Relaxed structures: P4/nmm ThOTe(001) on R-3m RbErS2(0001)

5 cells of ThOTe(001) on 6 of RbErS2(0001), with [100] along [11-20]; the film is strained by +0.6% and −3.2% in the plane and +3.0% along its normal. The learned potential PET-MAD placed the film on the substrate, for up to three pairs of terminations. DFT then relaxed up to 6 Å on each side of the interface, with the rest of the substrate held and the rest of the film rigid, and the same atoms of each slab alone.

The interface (18 Er, 30 O, 18 Rb, 36 S, 30 Te and 30 Th atoms), relaxed in r2SCAN+rVV10:
162
Lattice="-1.9996 3.4635 0 -17.9968 -10.3904 0 0 0 60.48" pbc="T T F"
Rb -16.019 -6.94 6.785
Rb -10.021 -3.477 6.785
Rb -4.022 -0.013 6.785
S -14.004 -8.083 8.848
S -8.005 -4.62 8.848
S -2.006 -1.156 8.848
S -17.998 -8.079 8.869
S -11.999 -4.616 8.869
S -6 -1.153 8.869
Er -13.988 -5.767 10.327
Er -7.989 -2.304 10.327
Er -1.99 1.16 10.327
Er -16.018 -9.246 10.361
Er -10.019 -5.783 10.361
Er -4.021 -2.319 10.361
S -15.988 -6.919 11.847
S -12.013 -6.933 11.847
S -9.989 -3.455 11.847
S -6.014 -3.469 11.847
S -3.99 0.008 11.847
S -0.015 -0.006 11.847
Rb -17.997 -8.081 14.166
Rb -13.997 -8.081 14.166
Rb -11.998 -4.618 14.166
Rb -7.999 -4.618 14.166
Rb -5.999 -1.154 14.166
Rb -2 -1.154 14.166
S -15.997 -9.236 16.509
S -13.998 -5.772 16.509
S -9.998 -5.772 16.509
S -7.999 -2.309 16.509
S -3.999 -2.309 16.509
S -2 1.155 16.509
Er -15.997 -6.927 17.97
Er -11.998 -6.927 17.97
Er -9.998 -3.463 17.97
Er -5.999 -3.463 17.97
Er -3.999 0 17.97
Er 0 0 17.97
S -17.997 -8.081 19.431
S -13.997 -8.081 19.431
S -11.998 -4.618 19.431
S -7.999 -4.618 19.431
S -5.999 -1.154 19.431
S -2 -1.154 19.431
Rb -15.997 -9.236 21.774
Rb -13.998 -5.772 21.774
Rb -9.998 -5.772 21.774
Rb -7.999 -2.309 21.774
Rb -3.999 -2.309 21.774
Rb -2 1.155 21.774
S -17.982 -10.38 24.122
S -16.013 -6.935 24.111
S -11.993 -6.923 24.09
S -10.004 -3.466 24.088
S -5.981 -3.452 24.095
S -4.002 0 24.108
Er -18.015 -8.091 25.631
Er -13.985 -8.073 25.571
Er -12.016 -4.627 25.581
Er -7.98 -4.606 25.551
Er -6.011 -1.16 25.598
Er -1.984 -1.144 25.585
S -15.982 -9.226 27.047
S -13.997 -5.771 27
S -9.995 -5.769 26.994
S -8.005 -2.311 26.991
S -4 -2.308 27.027
S -2.017 1.146 27.031
Rb -9.99 -3.457 29.113
Rb -15.94 -6.892 29.19
Rb -4.033 -0.017 29.196
Te -16.116 -9.301 32.234
Te -12.533 -7.232 32.22
Te -5.31 -3.061 32.217
Te -1.728 -0.993 32.229
Te -8.922 -5.147 32.263
Th -18.921 -8.611 33.87
Th -15.314 -6.528 33.891
Th -11.739 -4.464 33.883
Th -8.104 -2.366 33.88
Th -4.528 -0.301 33.89
O -17.921 -10.343 35.118
O -14.321 -8.264 35.141
O -17.125 -7.574 35.148
O -10.727 -6.189 35.129
O -7.114 -4.103 35.126
O -9.921 -3.415 35.147
O -3.522 -2.03 35.14
O -2.718 0.744 35.147
O -13.52 -5.493 35.158
O -6.322 -1.337 35.154
Th -16.123 -9.304 36.475
Th -12.522 -7.226 36.49
Th -8.921 -5.147 36.468
Th -5.321 -3.068 36.488
Th -1.721 -0.99 36.476
Te -18.92 -8.61 37.96
Te -15.32 -6.532 37.96
Te -11.721 -4.454 37.96
Te -8.122 -2.376 37.96
Te -4.522 -0.298 37.96
Te -16.119 -9.303 40.193
Te -12.52 -7.224 40.193
Te -8.921 -5.146 40.193
Te -5.321 -3.068 40.193
Te -1.722 -0.99 40.193
Th -18.918 -8.611 41.721
Th -15.319 -6.533 41.721
Th -11.72 -4.455 41.721
Th -8.12 -2.377 41.721
Th -4.521 -0.299 41.721
O -17.918 -10.342 43.016
O -14.319 -8.264 43.016
O -17.117 -7.571 43.032
O -10.719 -6.186 43.016
O -13.518 -5.493 43.032
O -7.12 -4.108 43.016
O -9.919 -3.415 43.032
O -3.52 -2.03 43.016
O -6.319 -1.336 43.032
O -2.72 0.742 43.032
Th -16.119 -9.302 44.327
Th -12.519 -7.224 44.327
Th -8.92 -5.146 44.327
Th -5.321 -3.068 44.327
Th -1.721 -0.99 44.327
Te -18.92 -8.61 45.856
Te -15.32 -6.532 45.856
Te -11.721 -4.454 45.856
Te -8.122 -2.376 45.856
Te -4.522 -0.298 45.856
Te -16.119 -9.303 48.088
Te -12.52 -7.224 48.088
Te -8.921 -5.146 48.088
Te -5.321 -3.068 48.088
Te -1.722 -0.99 48.088
Th -18.921 -8.611 49.595
Th -15.321 -6.533 49.595
Th -11.722 -4.455 49.595
Th -8.123 -2.377 49.595
Th -4.523 -0.299 49.595
O -17.916 -10.343 50.881
O -14.316 -8.265 50.881
O -17.114 -7.572 50.896
O -10.717 -6.187 50.881
O -13.515 -5.494 50.896
O -7.118 -4.109 50.881
O -9.915 -3.416 50.896
O -3.518 -2.031 50.881
O -6.316 -1.338 50.896
O -2.717 0.74 50.896
Th -16.12 -9.306 52.162
Th -12.521 -7.228 52.162
Th -8.921 -5.15 52.162
Th -5.322 -3.071 52.162
Th -1.723 -0.993 52.162
Te -18.918 -8.613 53.732
Te -15.319 -6.535 53.732
Te -11.719 -4.457 53.732
Te -8.12 -2.379 53.732
Te -4.521 -0.301 53.732

The strained slab of P4/nmm ThOTe(001) alone (30 O, 30 Te and 30 Th atoms), relaxed in r2SCAN+rVV10:
90
Lattice="-1.9996 3.4635 0 -17.9968 -10.3904 0 0 0 34.56" pbc="T T F"
Te -16.116 -9.299 6.495
Te -12.516 -7.221 6.495
Te -8.917 -5.143 6.494
Te -5.318 -3.065 6.495
Te -1.718 -0.987 6.495
Th -18.916 -8.606 8.105
Th -15.316 -6.528 8.105
Th -11.717 -4.45 8.105
Th -8.118 -2.372 8.105
Th -4.518 -0.294 8.105
O -17.915 -10.338 9.387
O -14.316 -8.26 9.388
O -17.115 -7.567 9.405
O -10.716 -6.182 9.388
O -13.516 -5.489 9.405
O -7.117 -4.104 9.387
O -9.917 -3.411 9.405
O -3.518 -2.026 9.387
O -6.317 -1.333 9.405
O -2.718 0.745 9.405
Th -16.116 -9.299 10.697
Th -12.517 -7.221 10.697
Th -8.918 -5.143 10.698
Th -5.318 -3.065 10.697
Th -1.719 -0.987 10.698
Te -18.916 -8.606 12.218
Te -15.316 -6.528 12.218
Te -11.717 -4.45 12.218
Te -8.118 -2.372 12.218
Te -4.518 -0.294 12.218
Te -16.116 -9.299 14.451
Te -12.516 -7.221 14.451
Te -8.917 -5.142 14.451
Te -5.317 -3.064 14.451
Te -1.718 -0.986 14.451
Th -18.914 -8.607 15.979
Th -15.315 -6.529 15.979
Th -11.716 -4.451 15.979
Th -8.116 -2.373 15.979
Th -4.517 -0.295 15.979
O -17.914 -10.338 17.274
O -14.315 -8.26 17.274
O -17.114 -7.567 17.29
O -10.715 -6.182 17.274
O -13.514 -5.489 17.29
O -7.116 -4.104 17.274
O -9.915 -3.411 17.29
O -3.517 -2.026 17.274
O -6.315 -1.333 17.29
O -2.716 0.746 17.29
Th -16.115 -9.298 18.585
Th -12.515 -7.22 18.585
Th -8.916 -5.142 18.585
Th -5.317 -3.064 18.585
Th -1.717 -0.986 18.585
Te -18.916 -8.606 20.114
Te -15.316 -6.528 20.114
Te -11.717 -4.45 20.114
Te -8.118 -2.372 20.114
Te -4.518 -0.294 20.114
Te -16.116 -9.299 22.346
Te -12.516 -7.221 22.346
Te -8.917 -5.142 22.346
Te -5.317 -3.064 22.346
Te -1.718 -0.986 22.346
Th -18.917 -8.607 23.853
Th -15.317 -6.529 23.853
Th -11.718 -4.451 23.853
Th -8.119 -2.373 23.853
Th -4.519 -0.295 23.853
O -17.912 -10.339 25.139
O -14.312 -8.261 25.139
O -10.713 -6.183 25.139
O -7.114 -4.105 25.139
O -3.514 -2.027 25.139
O -17.11 -7.568 25.154
O -13.511 -5.49 25.154
O -9.912 -3.412 25.154
O -6.312 -1.334 25.154
O -2.713 0.744 25.154
Th -16.116 -9.302 26.42
Th -12.517 -7.224 26.42
Th -8.917 -5.146 26.42
Th -5.318 -3.068 26.42
Th -1.719 -0.99 26.42
Te -18.914 -8.609 27.99
Te -15.315 -6.531 27.99
Te -11.716 -4.453 27.99
Te -8.116 -2.375 27.99
Te -4.517 -0.297 27.99
